Relaxed surfaces of CaSr2SO4F4 (Pmma)

Miller indices refer to the conventional cell with roughly a = 8.2 Å, b = 9.7 Å, c = 4.2 Å. A slab's termination, or an adsorbate's site, needn't be the most stable one. Unless it was free, the lattice is the bulk crystal's, which may come from another functional.

A (110) slab (4 Ca, 16 F, 16 O, 4 S and 8 Sr atoms), relaxed in r2SCAN:
48
Lattice="4.1648 0 0 0 12.6967 0 0 0 26.6174" pbc="T T F"
O 2.812 9.239 7.561
O 1.422 11.241 7.732
F 0.079 5.04 7.945
F 2.101 1.805 8.037
Sr 0.07 7.389 8.545
S 2.188 10.233 8.469
Sr 4.152 0.573 8.682
Ca 2.12 3.988 8.816
O 3.205 10.937 9.292
F 2.143 6.367 9.358
O 1.356 9.421 9.421
F 0.097 2.983 9.562
O 1.049 12.208 10.719
O 2.745 1.203 10.933
F 4.109 7.564 10.952
F 2.085 4.312 11.115
Sr 4.134 9.998 11.48
S 1.895 0.255 11.677
Ca 2.071 6.613 11.83
Sr 4.164 3.231 11.986
F 2.069 8.916 12.424
O 2.679 11.973 12.469
O 1.027 1.009 12.606
F 4.095 5.608 12.652
O 3.138 2.105 14.011
F 0.07 10.203 13.966
O 1.486 3.838 14.148
F 2.096 6.895 14.194
Sr 0.001 12.58 14.631
Ca 2.094 9.198 14.787
S 2.27 2.86 14.941
Sr 0.031 5.813 15.137
F 2.08 11.499 15.503
O 1.42 1.911 15.684
F 0.056 8.247 15.665
O 3.116 3.603 15.899
F 4.068 0.132 17.055
O 2.809 6.39 17.197
O 0.96 4.874 17.325
F 2.022 9.444 17.26
Ca 2.045 11.823 17.801
Sr 0.013 2.541 17.935
S 1.977 5.578 18.148
Sr 4.095 8.422 18.072
F 2.064 1.309 18.58
F 4.086 10.771 18.672
O 2.743 4.57 18.886
O 1.353 6.572 19.056

A (121) slab (8 Ca, 32 F, 32 O, 8 S and 16 Sr atoms), relaxed in r2SCAN with the first 42 atoms held:
96
Lattice="9.1794 0 0 3.7792 12.2226 0 0 0 28.0938" pbc="T T F"
F 2.7 4.412 11.771
Ca 10.069 6.038 11.817
F 8.235 7.636 11.9
S 11.856 12.027 11.977
O 5.826 11.913 12.126
O 8.447 1.228 12.151
O 10.397 11.891 12.155
Sr 1.755 2.198 12.415
F 9.149 3.913 12.467
F 5.431 7.009 12.678
Sr 3.645 8.723 12.73
O 6.133 9.693 12.994
O 12.533 11.231 13.019
O 7.962 11.252 12.99
F 6.345 3.285 13.245
S 6.503 11.116 13.168
Ca 4.511 4.883 13.328
F 2.7 6.509 13.374
O 10.336 9.231 13.597
Sr 5.4 1.071 13.889
F 9.149 5.969 14.039
F 3.541 2.698 14.055
Sr 7.29 7.596 14.205
O 6.133 11.658 14.497
F 0.81 2.158 14.719
Ca 8.179 3.784 14.765
F 6.345 5.382 14.849
S 9.966 9.773 14.925
O 8.508 9.637 15.103
O 3.936 9.659 15.075
O 10.336 11.197 15.1
F 7.259 1.658 15.415
Sr 12.824 12.167 15.363
F 3.541 4.755 15.627
Sr 10.935 6.469 15.679
O 4.243 7.439 15.943
O 6.072 8.998 15.939
O 10.644 8.977 15.967
S 4.613 8.862 16.117
F 4.455 1.031 16.194
Ca 2.621 2.629 16.277
F 9.99 4.255 16.323
O 1.454 3.03 7.734
F 3.851 10.109 8.214
Sr 11.502 12.005 8.426
O 1.006 0.735 8.502
O 8.44 2.337 8.626
S 0.749 2.201 8.696
O 4.02 2 9.011
F 4.502 6.555 8.994
F 10.43 9.892 9.013
Ca 2.873 8.211 9.182
Sr 3.306 4.362 9.438
F 10.991 6.193 9.642
Sr 5.624 10.89 9.735
O 6.144 1.204 9.795
F 7.176 9.057 9.814
O 7.994 11.97 9.902
S 4.666 1.159 10.026
O 1.174 2.614 10.07
F 8.044 5.516 10.417
Ca 6.328 7.006 10.507
F 4.586 8.759 10.545
O 12.294 11.514 10.656
Sr 7.385 3.282 10.89
F 5.363 4.775 10.98
Sr 9.115 9.824 11.132
F 11.023 8.246 11.194
O 4.371 1.696 11.381
O 8.319 6.971 16.713
F 1.667 0.421 16.9
Sr 7.355 11.065 16.961
F 7.327 3.892 17.114
Sr 5.305 5.385 17.204
O 4.176 9.375 17.438
F 11.883 12.131 17.549
Ca 6.362 1.661 17.587
F 4.646 3.151 17.677
O 2.336 6.053 18.024
S 8.024 7.508 18.068
O 8.475 8.92 18.192
O 6.546 7.463 18.299
F 9.294 11.833 18.28
Sr 10.846 9.999 18.358
F 1.699 2.474 18.452
Sr 9.384 4.305 18.656
Ca 0.637 0.456 18.912
F 8.188 2.112 19.099
O 8.67 6.667 19.083
F 6.039 10.998 19.081
S 2.762 6.466 19.398
O 4.25 6.33 19.467
O 2.504 7.932 19.592
Sr 4.967 8.885 19.668
F 3.438 10.781 19.88
O 2.057 5.637 20.359

A (011) slab (6 Ca, 24 F, 24 O, 6 S and 12 Sr atoms), relaxed in r2SCAN with the first 32 atoms held:
72
Lattice="8.1802 0 0 0 10.5658 0 0 0 28.9888" pbc="T T F"
F 2.045 6.125 11.996
F 6.135 6.061 12.145
S 6.135 2.078 12.397
O 2.045 3.379 12.503
O 6.135 0.62 12.658
S 2.045 1.921 12.764
F 2.045 8.504 13.017
F 6.135 8.44 13.165
O 0.847 1.581 13.556
O 3.244 1.581 13.556
O 6.135 2.894 13.634
Sr 0 9.752 13.64
Sr 4.09 9.752 13.64
F 0 5.248 13.974
F 4.09 5.248 13.974
Ca 2.045 6.472 14.47
Ca 6.135 6.451 14.519
F 0 7.675 15.015
F 4.09 7.675 15.015
Sr 0 3.171 15.349
Sr 4.09 3.171 15.349
O 4.937 0.776 15.433
O 7.334 0.776 15.433
O 2.045 10.029 15.355
F 2.045 4.483 15.824
F 6.135 4.42 15.972
S 6.135 0.437 16.225
O 2.045 1.737 16.33
O 6.135 9.544 16.486
S 2.045 0.279 16.592
F 2.045 6.862 16.844
F 6.135 6.798 16.992
O 2.045 4.151 7.578
O 2.045 1.808 8.338
S 2.045 3.269 8.704
F 2.045 9.812 9.386
F 6.135 10.293 9.524
O 0.825 3.443 9.572
O 3.265 3.443 9.572
Sr 0.175 0.812 9.774
Sr 3.916 0.812 9.774
F 4.162 6.994 10.355
F 8.108 6.994 10.355
Ca 2.045 8.091 10.76
Ca 6.135 8.219 10.844
F 4.098 9.43 11.269
F 8.172 9.43 11.269
O 2.045 1.127 11.516
Sr 0.055 4.845 11.485
Sr 4.035 4.845 11.485
O 4.948 2.432 11.57
O 7.322 2.432 11.57
O 0.858 10.492 17.419
O 3.232 10.492 17.419
O 6.135 1.231 17.473
Sr 4.145 8.079 17.504
Sr 8.125 8.079 17.504
F 0.008 3.493 17.719
F 4.082 3.493 17.719
Ca 2.045 4.704 18.145
Ca 6.135 4.832 18.229
F 0.072 5.929 18.633
F 4.018 5.929 18.633
Sr 4.265 1.546 19.214
Sr 8.006 1.546 19.214
O 4.915 9.48 19.417
O 7.355 9.48 19.417
F 2.045 2.63 19.465
F 6.135 3.112 19.603
S 6.135 9.655 20.285
O 6.135 0.55 20.651
O 6.135 8.772 21.411
